Relaxed structures: amorphous Mo77Fe23

A learned potential made each cell by melting and quenching, and DFT then relaxed it at 0 K.

A cell of the glass, with its volume free (23 Fe and 77 Mo atoms), relaxed in r2SCAN:
100
Lattice="11.4633 0 0 0 11.4633 0 0 0 11.4633" pbc="T T T"
Mo 1.603 2.887 0.232
Mo 7.769 3.278 0.168
Fe 8.632 9.85 0.175
Mo 4.349 3.605 0.347
Mo 7.509 6.881 0.255
Mo 1.973 11.281 0.28
Mo 3.358 8.386 0.469
Mo 0.209 4.967 0.778
Mo 10.295 7.291 0.948
Mo 8.884 0.933 0.972
Mo 6.003 8.777 1.141
Mo 11.019 9.74 1.09
Mo 5.929 1.727 1.232
Mo 4.641 6.206 1.306
Fe 6.481 4.653 1.673
Mo 1.5 7.173 1.674
Mo 0.157 0.915 1.817
Mo 10.126 3.245 1.842
Mo 4.25 10.662 1.806
Mo 3.192 1.975 1.944
Mo 8.716 5.452 2.246
Mo 8.404 8.509 2.395
Mo 7.144 11.077 2.448
Mo 2.64 4.878 2.469
Fe 9.667 10.75 2.568
Mo 1.778 9.526 2.675
Fe 6.488 6.776 3.041
Mo 7.456 2.644 3.14
Fe 0.893 3.126 3.073
Fe 4.9 3.654 3.076
Fe 11.315 5.842 3.203
Mo 4.056 7.784 3.281
Mo 2.032 0.48 3.559
Mo 11.024 8.481 3.61
Mo 4.928 0.829 3.706
Fe 9.491 1.299 3.753
Mo 6.158 9.28 4.203
Mo 9.804 4.251 4.319
Fe 8.69 10.032 4.448
Fe 6.908 4.771 4.473
Mo 1.855 7.099 4.465
Mo 8.692 7.151 4.519
Mo 11.343 10.891 4.541
Fe 3.046 2.718 4.589
Fe 3.538 9.913 4.61
Fe 7.267 0.547 4.833
Mo 4.234 5.442 4.804
Mo 1.31 4.592 5.118
Mo 0.028 1.953 5.231
Mo 5.596 2.581 5.416
Mo 6.256 6.932 5.848
Mo 8.487 2.766 5.858
Mo 11.023 6.772 5.894
Fe 5.261 11.324 6.019
Mo 2.39 0.294 6.147
Fe 9.394 0.267 6.12
Fe 3.779 7.816 6.11
Fe 10.18 9.324 6.125
Mo 1.443 9.1 6.24
Mo 8.449 5.402 6.485
Mo 7.317 9.903 6.538
Fe 3.6 3.992 6.617
Mo 10.745 4.101 6.925
Mo 1.538 2.759 7.135
Fe 3.86 9.989 7.292
Fe 0.091 11.315 7.323
Mo 7.237 1.308 7.404
Mo 6.096 4.083 7.439
Mo 1.71 5.996 7.365
Mo 8.65 7.91 7.427
Mo 4.144 1.595 7.676
Mo 5.617 8.393 7.913
Mo 10.183 1.803 8.15
Mo 4.38 5.994 8.118
Mo 11.434 8.686 8.253
Mo 10.199 6.105 8.433
Mo 9.128 10.472 8.44
Mo 5.794 11.216 8.721
Mo 8.445 3.647 8.783
Mo 2.828 7.971 8.8
Mo 2.076 10.617 8.808
Mo 7.296 6.401 8.89
Mo 3.376 3.64 9.19
Mo 1.442 1.484 9.352
Mo 0.495 4.067 9.422
Mo 5.937 2.355 9.716
Mo 7.115 9.132 9.835
Mo 8.191 0.863 9.956
Fe 9.61 8.136 10.101
Mo 0.503 6.577 10.171
Mo 4.286 9.888 10.227
Mo 10.901 11.114 10.179
Mo 5.889 4.933 10.286
Fe 5.136 7.36 10.334
Mo 3.913 1.073 10.697
Mo 9.318 5.196 10.743
Mo 2.822 5.656 10.709
Mo 10.425 2.434 10.787
Mo 1.18 8.956 10.782
Fe 6.33 11.155 11.37

A cell of the glass, with its volume free (23 Fe and 77 Mo atoms), relaxed in r2SCAN:
100
Lattice="11.4503 0 0 0 11.4503 0 0 0 11.4503" pbc="T T T"
Mo 1.312 10.78 0.045
Mo 3.131 1.583 0.14
Mo 7.082 9.664 0.339
Mo 10.393 3.268 0.573
Mo 6.934 5.534 0.804
Mo 5.823 0.965 0.934
Mo 9.206 7.666 0.874
Mo 1.779 3.921 1.019
Mo 11.207 5.822 1.022
Mo 10.26 10.162 0.99
Mo 4.791 3.531 1.172
Mo 8.524 0.704 1.299
Mo 0.621 8.266 1.398
Mo 4.04 5.956 1.478
Mo 0.163 1.219 1.634
Mo 3.209 8.615 1.581
Mo 5.985 7.809 1.836
Mo 3.325 11.311 1.962
Fe 7.122 3.002 2.154
Mo 8.923 4.678 2.435
Fe 1.761 6.226 2.573
Mo 5.628 10.296 2.667
Mo 8.162 9.544 2.847
Mo 2.355 2.12 2.911
Fe 8.195 7.01 2.937
Mo 1.094 10.626 2.947
Mo 0.385 3.906 3.137
Mo 9.504 2.295 3.17
Mo 5.026 1.955 3.298
Fe 6.071 5.19 3.266
Fe 10.597 8.837 3.401
Mo 7.286 0.655 3.599
Mo 10.617 6.419 3.644
Mo 3.313 4.477 3.71
Mo 9.895 11.173 3.761
Fe 1.553 8.203 3.868
Mo 3.909 6.954 4.13
Mo 3.743 9.597 4.272
Mo 6.535 7.791 4.491
Mo 7.186 3.272 4.73
Mo 0.118 1.255 4.768
Mo 2.958 0.697 4.877
Fe 8.225 5.672 4.859
Mo 10.274 3.858 5.119
Mo 1.157 5.85 5.141
Fe 9.087 8.209 5.136
Fe 1.262 10.144 5.38
Fe 4.492 3.089 5.452
Mo 5.703 0.464 5.644
Mo 1.635 3.01 5.658
Mo 8.737 1.4 5.835
Fe 0.005 8.231 5.792
Mo 7.555 10.053 5.843
Mo 5.731 5.383 5.991
Fe 10.144 6.3 6.279
Mo 2.805 7.814 6.402
Mo 5.331 8.78 6.423
Mo 10.527 10.617 6.494
Mo 2.974 5.113 6.647
Mo 3.382 10.605 6.83
Mo 8.638 4.199 6.99
Mo 7.63 7.012 7.046
Mo 6.353 2.606 7.148
Fe 1.217 0.633 7.156
Mo 3.674 1.832 7.493
Mo 0.121 4.524 7.481
Mo 10.581 1.914 7.624
Fe 1.337 9.437 7.814
Mo 9.557 8.553 7.89
Mo 0.585 7.066 7.99
Fe 4.598 4.138 8.139
Mo 8.58 11.244 8.056
Fe 1.66 2.842 8.229
Mo 5.223 6.734 8.244
Mo 5.474 11.318 8.236
Fe 8.06 2.152 8.732
Fe 9.6 6.002 8.658
Fe 3.914 9.047 8.725
Mo 6.679 9.21 8.939
Mo 7.177 4.678 8.998
Mo 2.836 6.285 9.084
Mo 11.251 10.721 9.221
Mo 2.704 0.211 9.35
Fe 9.836 3.587 9.398
Mo 5.346 2.268 9.843
Mo 2.927 3.746 10.121
Mo 0.322 4.983 10.061
Mo 7.688 7.232 10.072
Mo 2.049 8.713 10.249
Fe 9.032 9.684 10.205
Mo 7.191 0.295 10.258
Mo 0.67 2.035 10.303
Mo 10.853 7.727 10.273
Mo 9.797 1.009 10.426
Mo 5.181 5.169 10.488
Mo 4.881 7.809 10.81
Mo 4.537 10.477 10.888
Fe 9.182 5.332 10.979
Mo 7.641 3.071 11.162
Fe 2.168 6.412 11.447

A cell of the glass, with its volume free (23 Fe and 77 Mo atoms), relaxed in r2SCAN:
100
Lattice="11.4543 0 0 0 11.4543 0 0 0 11.4543" pbc="T T T"
Mo 2.836 5.02 0.244
Mo 0.952 9.742 0.33
Mo 9.863 3.214 0.361
Mo 9.21 8.825 0.448
Fe 7.591 6.747 0.547
Fe 3.266 0.589 0.742
Mo 5.205 5.887 0.711
Mo 3.032 7.656 0.788
Mo 10.074 0.236 0.939
Mo 4.951 2.846 0.996
Mo 11.412 7.297 1.141
Mo 0.332 4.646 1.249
Mo 6.037 8.626 1.622
Fe 9.27 5.7 1.693
Mo 5.747 0.151 1.832
Mo 2.242 2.787 1.904
Mo 7.974 1.804 1.985
Mo 7.236 4.268 2.336
Mo 3.694 9.98 2.298
Fe 11.416 2.12 2.404
Mo 8.077 10.474 2.398
Mo 1.189 11.258 2.451
Fe 1.978 5.946 2.633
Fe 1.474 8.528 2.833
Mo 10.587 9.454 2.767
Mo 4.129 4.41 2.968
Mo 8.636 7.856 3.038
Fe 3.585 1.166 3.078
Mo 9.941 3.818 3.232
Mo 6.332 6.619 3.173
Mo 3.887 7.39 3.323
Mo 5.797 2.304 3.523
Mo 11.113 6.227 3.663
Mo 9.949 0.656 3.766
Fe 1.277 3.973 3.905
Mo 6.076 9.365 4.145
Fe 7.252 0.344 4.344
Fe 8.498 5.616 4.283
Mo 1.559 1.233 4.575
Mo 2.868 9.879 4.709
Mo 8.16 2.889 4.788
Fe 8.796 9.776 4.828
Mo 5.848 4.732 4.878
Mo 4.746 0.127 5.064
Mo 0.044 10.345 5.095
Fe 3.965 2.641 5.277
Mo 3.136 5.248 5.259
Mo 1.75 7.595 5.271
Mo 10.879 2.684 5.37
Mo 10.363 7.712 5.586
Mo 4.952 7.377 5.68
Mo 7.693 7.478 5.782
Fe 0.74 5.243 5.918
Fe 8.938 0.384 6.081
Mo 9.755 4.938 6.225
Mo 6.353 2.047 6.328
Mo 1.93 2.999 6.496
Mo 6.763 10.029 6.553
Mo 2.528 0.311 6.916
Mo 7.336 4.924 6.946
Mo 11.288 0.759 7.039
Mo 3.956 9.439 6.955
Mo 1.056 9.266 7.188
Mo 9.673 9.547 7.357
Mo 8.926 2.415 7.49
Mo 4.804 4.784 7.476
Mo 2.772 6.893 7.546
Fe 5.102 0.474 7.723
Fe 11.366 3.684 7.798
Mo 0.047 6.641 7.876
Fe 6.002 7.43 7.886
Fe 8.981 6.79 7.991
Fe 3.917 2.431 8.189
Mo 7.607 0.117 8.404
Mo 2.403 4.596 8.669
Fe 1.461 1.978 8.787
Mo 6.535 2.985 8.774
Mo 9.2 4.299 9.113
Mo 5.488 9.852 9.092
Mo 8.011 8.639 9.178
Mo 0.697 10.874 9.201
Mo 10.567 1.85 9.527
Mo 6.877 5.819 9.542
Mo 2.503 8.883 9.52
Mo 3.131 0.129 9.586
Mo 4.178 6.78 9.699
Mo 10.926 8.335 9.663
Fe 4.786 4.184 10.085
Mo 9.751 10.715 10.081
Fe 0.337 4.131 10.163
Mo 8.188 1.581 10.442
Mo 1.264 6.659 10.372
Mo 5.458 1.099 10.472
Mo 2.868 2.656 10.654
Mo 9.743 6.125 10.682
Fe 6.131 8.031 10.709
Mo 7.234 10.538 11.208
Mo 7.193 3.94 11.265
Mo 4.326 9.881 11.319
Mo 0.785 1.249 11.413

A cell of the glass, with its volume free (23 Fe and 77 Mo atoms), relaxed in r2SCAN:
100
Lattice="11.461 0 0 0 11.461 0 0 0 11.461" pbc="T T T"
Mo 7.316 10.413 0.113
Mo 8.879 3.578 0.216
Mo 0.161 4.407 0.209
Mo 2.471 9.45 0.313
Mo 0.08 11.251 0.303
Mo 3.36 4.517 0.381
Mo 11.055 8.393 0.519
Fe 1.435 2.256 0.932
Mo 5.404 8.859 0.898
Mo 6.058 3.442 1.056
Mo 5.145 0.286 1.483
Mo 7.825 1.273 1.54
Fe 10.468 2.002 1.458
Fe 3.695 7.042 1.476
Mo 7.58 5.651 1.581
Fe 8.381 8.22 1.706
Mo 9.605 10.491 1.92
Fe 2.5 0.383 1.98
Fe 10.558 5.734 2.091
Mo 1.398 7.527 2.103
Fe 1.972 5.092 2.299
Fe 0.826 9.975 2.369
Mo 3.644 2.712 2.635
Mo 4.818 5.018 2.82
Mo 3.647 9.415 2.84
Mo 8.941 3.517 2.885
Mo 6.776 10.379 2.908
Fe 0.237 0.755 2.987
Mo 6.114 7.379 3.125
Mo 0.489 3.415 3.229
Mo 10.541 8.256 3.268
Mo 6.427 2.059 3.383
Mo 8.951 0.715 3.859
Mo 8.778 6.473 3.867
Mo 4.408 0.22 4.014
Mo 3.232 7.04 4.125
Mo 7.011 4.696 4.428
Mo 0.537 6.1 4.427
Fe 1.329 8.711 4.388
Fe 1.802 11.041 4.393
Fe 2.848 4.449 4.537
Mo 8.362 9.373 4.639
Mo 2.129 1.916 4.766
Mo 10.813 10.374 4.82
Mo 10.035 4.411 4.981
Mo 5.432 9.03 5.023
Fe 10.899 1.757 5.209
Mo 4.981 2.802 5.175
Mo 6.615 0.139 5.549
Mo 8.079 2.616 5.719
Mo 4.763 5.769 5.72
Fe 3.142 9.654 5.733
Mo 7.053 6.982 5.967
Mo 9.798 7.569 6.038
Mo 0.993 3.822 6.091
Mo 3.635 0.629 6.438
Fe 2.294 5.966 6.537
Mo 8.988 0.387 6.7
Mo 1.037 8.299 6.693
Fe 11.255 5.809 6.999
Mo 0.997 10.921 6.983
Mo 3.51 3.443 7.19
Mo 8.616 5.184 7.157
Mo 4.242 7.907 7.186
Mo 7.339 9.157 7.172
Mo 6.215 4.257 7.269
Mo 10.417 2.993 7.481
Fe 5.174 10.52 7.533
Mo 10.025 9.583 7.584
Mo 6.088 1.613 7.678
Mo 1.462 1.806 7.853
Mo 6.077 6.542 8.525
Mo 3.003 9.873 8.537
Fe 1.955 7.236 8.587
Fe 8.53 7.305 8.649
Fe 1.088 4.793 8.664
Mo 8.359 2.569 8.83
Mo 3.682 5.518 8.842
Mo 7.585 11.11 8.849
Mo 10.62 0.283 8.882
Fe 3.978 1.242 8.903
Mo 10.983 7.276 9.153
Fe 5.987 9.042 9.301
Mo 10.11 4.879 9.378
Mo 0.704 9.409 9.604
Mo 5.169 3.623 9.672
Mo 2.362 3.185 9.924
Mo 7.558 4.924 10.029
Mo 1.921 0.334 10.155
Mo 11.219 2.368 10.192
Mo 3.87 7.903 10.233
Mo 9.349 9.397 10.349
Mo 4.77 10.839 10.403
Mo 6.563 1.679 10.579
Mo 9.159 0.765 10.94
Mo 7.273 7.563 10.922
Mo 1.592 6.45 11.033
Mo 5.382 5.988 11.391
Fe 9.55 6.432 11.35
Mo 3.882 1.815 11.46

A cell of the glass, with its volume free (23 Fe and 77 Mo atoms), relaxed in r2SCAN:
100
Lattice="11.4648 0 0 0 11.4648 0 0 0 11.4648" pbc="T T T"
Mo 9.412 0.01 0.177
Mo 10.244 7.488 0.321
Mo 3.148 7.248 0.423
Mo 2.564 10.049 0.356
Mo 6.733 0.119 0.545
Fe 1.568 0.914 0.825
Mo 0.633 3.431 0.87
Mo 6.233 2.641 1.01
Mo 3.429 2.82 1.016
Mo 8.26 8.94 0.997
Mo 4.921 4.989 1.154
Mo 11.161 9.915 1.296
Mo 8.122 5.929 1.372
Mo 9.559 3.502 1.556
Mo 5.938 7.405 1.577
Mo 4.265 0.321 1.905
Fe 8.493 1.392 1.934
Fe 10.935 5.675 1.993
Mo 1.244 7.897 2.014
Mo 2.148 4.903 2.348
Mo 10.916 1.086 2.361
Mo 3.851 9.12 2.403
Fe 6.242 9.899 2.504
Fe 3.652 6.676 2.759
Fe 8.661 10.616 2.844
Mo 2.067 1.973 3.061
Mo 10.154 8.017 3.113
Mo 1.744 10.686 3.079
Mo 6.453 0.995 3.39
Mo 7.806 3.418 3.393
Mo 5.969 5.263 3.461
Mo 4.523 2.978 3.635
Mo 7.628 7.866 3.725
Mo 10.998 3.612 3.792
Mo 9.138 5.602 3.834
Fe 10.958 10.417 4.082
Mo 0.694 6.363 4.246
Mo 4.08 10.94 4.358
Mo 5.176 8.036 4.484
Mo 9.079 1.251 4.584
Mo 1.888 3.826 4.942
Mo 3.702 5.731 4.875
Mo 2.573 8.259 4.887
Mo 6.64 10.42 4.944
Mo 0.47 1.261 4.967
Mo 9.003 9.475 5.277
Fe 6.677 2.813 5.385
Mo 6.735 5.666 5.827
Mo 3.017 1.241 5.941
Mo 8.78 3.965 5.993
Fe 9.246 6.912 5.959
Mo 11.354 8.307 5.999
Mo 1.527 10.478 6.006
Mo 4.387 3.72 6.231
Mo 5.607 0.954 6.48
Mo 11.007 5.112 6.49
Mo 6.91 8.097 6.516
Mo 10.233 11.21 6.577
Mo 1.836 5.923 6.845
Mo 4.404 9.707 6.798
Mo 10.66 2.484 6.894
Fe 8.115 1.552 6.963
Fe 1.851 3.243 7.325
Mo 4.292 7.045 7.289
Mo 7.411 10.613 7.506
Mo 1.953 8.41 7.731
Mo 6.514 3.584 7.925
Mo 0.87 1.019 7.995
Mo 9.133 8.722 8.058
Mo 4.018 1.789 8.339
Mo 8.644 5.847 8.303
Fe 11.458 9.851 8.318
Fe 6.251 5.988 8.373
Mo 3.678 4.606 8.56
Mo 10.996 6.966 8.714
Mo 2.556 10.857 8.738
Mo 9.027 3.266 8.759
Fe 6.281 8.404 8.862
Mo 9.519 0.352 8.98
Mo 0.548 4.366 9.149
Mo 5.437 10.869 9.175
Fe 2.32 6.546 9.388
Mo 6.78 1.523 9.52
Mo 3.727 8.747 9.57
Mo 2.158 2.382 9.98
Fe 7.761 10.005 10.073
Fe 4.918 3.401 10.32
Mo 5.008 6.444 10.329
Fe 10.037 9.325 10.264
Fe 1.005 8.568 10.364
Mo 0.489 11.179 10.441
Mo 10.919 2.155 10.537
Fe 7.761 7.235 10.482
Fe 7.155 4.483 10.557
Mo 9.806 5.004 10.734
Mo 4.171 0.805 10.917
Fe 2.834 4.739 10.956
Fe 8.457 2.359 11.079
Mo 0.8 6.055 11.348
Mo 5.451 9.291 11.391

A cell of the glass, with its volume free (23 Fe and 77 Mo atoms), relaxed in r2SCAN:
100
Lattice="11.4449 0 0 0 11.4449 0 0 0 11.4449" pbc="T T T"
Mo 8.469 0.875 0.107
Mo 7.909 4.098 0.233
Mo 3.382 3.532 0.44
Mo 7.693 9.076 0.432
Mo 0.531 8.141 0.535
Mo 2.256 5.968 0.677
Mo 6.304 11.167 0.921
Fe 9.966 3.279 1.012
Mo 10.412 5.758 1.065
Mo 4.98 7.671 1.242
Mo 1.994 1.424 1.405
Mo 7.54 6.564 1.382
Mo 3.92 10.394 1.736
Mo 4.788 1.585 1.821
Mo 9.743 8.416 2.022
Mo 0.53 10.803 2.049
Mo 1.154 4.025 2.231
Mo 2.34 8.44 2.227
Mo 7.6 2.037 2.263
Mo 5.809 4.138 2.266
Mo 9.013 10.946 2.319
Fe 8.535 4.559 2.716
Mo 10.263 1.937 2.853
Mo 3.604 5.88 2.916
Mo 6.835 8.844 2.927
Mo 0.544 6.55 2.977
Fe 3.425 3.268 3.141
Fe 3.508 0.698 3.692
Mo 6.285 6.178 3.743
Mo 6.192 11.203 3.656
Mo 4.475 8.562 3.934
Mo 1.208 1.956 3.984
Mo 9.087 6.817 3.979
Mo 10.72 4.441 4.098
Mo 11.186 8.874 4.074
Mo 2.02 10.35 4.225
Fe 10.868 11.351 4.312
Mo 5.681 2.133 4.351
Fe 8.443 1.091 4.553
Mo 8.479 9.897 4.633
Mo 7.812 3.605 4.774
Fe 4.845 4.381 4.838
Mo 2.182 7.565 4.838
Mo 2.039 4.818 4.923
Fe 3.363 2.413 5.435
Fe 11.437 6.605 5.504
Mo 10.46 2.356 5.671
Mo 6.994 7.54 5.722
Fe 5.766 9.7 5.705
Fe 4.389 6.697 5.818
Mo 4.247 0.117 5.996
Fe 9.599 8.259 6.163
Mo 1.284 0.295 6.327
Mo 9.14 5.401 6.339
Fe 3.263 9.269 6.286
Mo 7.068 0.601 6.502
Fe 1.376 2.823 6.452
Mo 6.499 5.042 6.561
Mo 9.994 11.362 6.628
Mo 0.603 9.127 6.69
Mo 5.562 2.574 7.024
Mo 3.531 4.463 7.121
Mo 0.203 4.716 7.211
Mo 7.694 9.726 7.261
Mo 8.684 2.834 7.421
Mo 2.324 6.79 7.618
Mo 10.727 6.997 7.941
Mo 3.022 1.501 7.977
Mo 5.081 8.671 8.041
Mo 7.914 7.223 8.238
Fe 5.332 11.295 8.37
Mo 11.303 2.144 8.48
Fe 9.86 9.29 8.511
Mo 5.383 6.197 8.55
Mo 2.927 10.193 8.6
Mo 0.416 11.172 8.919
Mo 9.261 0.367 9.001
Mo 1.866 3.853 9.006
Mo 7.118 4.136 9.099
Mo 9.746 4.936 9.339
Mo 0.785 8.686 9.341
Mo 6.879 1.441 9.368
Mo 4.528 3.169 9.424
Fe 3.336 5.623 9.741
Mo 7.343 10.015 9.662
Fe 9.367 2.714 10.064
Mo 0.69 6.094 10.055
Fe 1.926 1.507 10.263
Fe 7.722 6.184 10.406
Fe 6.064 7.777 10.398
Mo 9.692 7.615 10.575
Mo 3.199 7.95 10.577
Fe 4.886 9.816 10.575
Mo 4.157 0.76 10.73
Mo 0.411 3.617 11.074
Mo 10.304 10.103 11.093
Mo 2.013 10.422 11.238
Mo 11.107 1.063 11.392
Fe 6.07 2.576 11.405
Mo 5.244 5.344 11.357
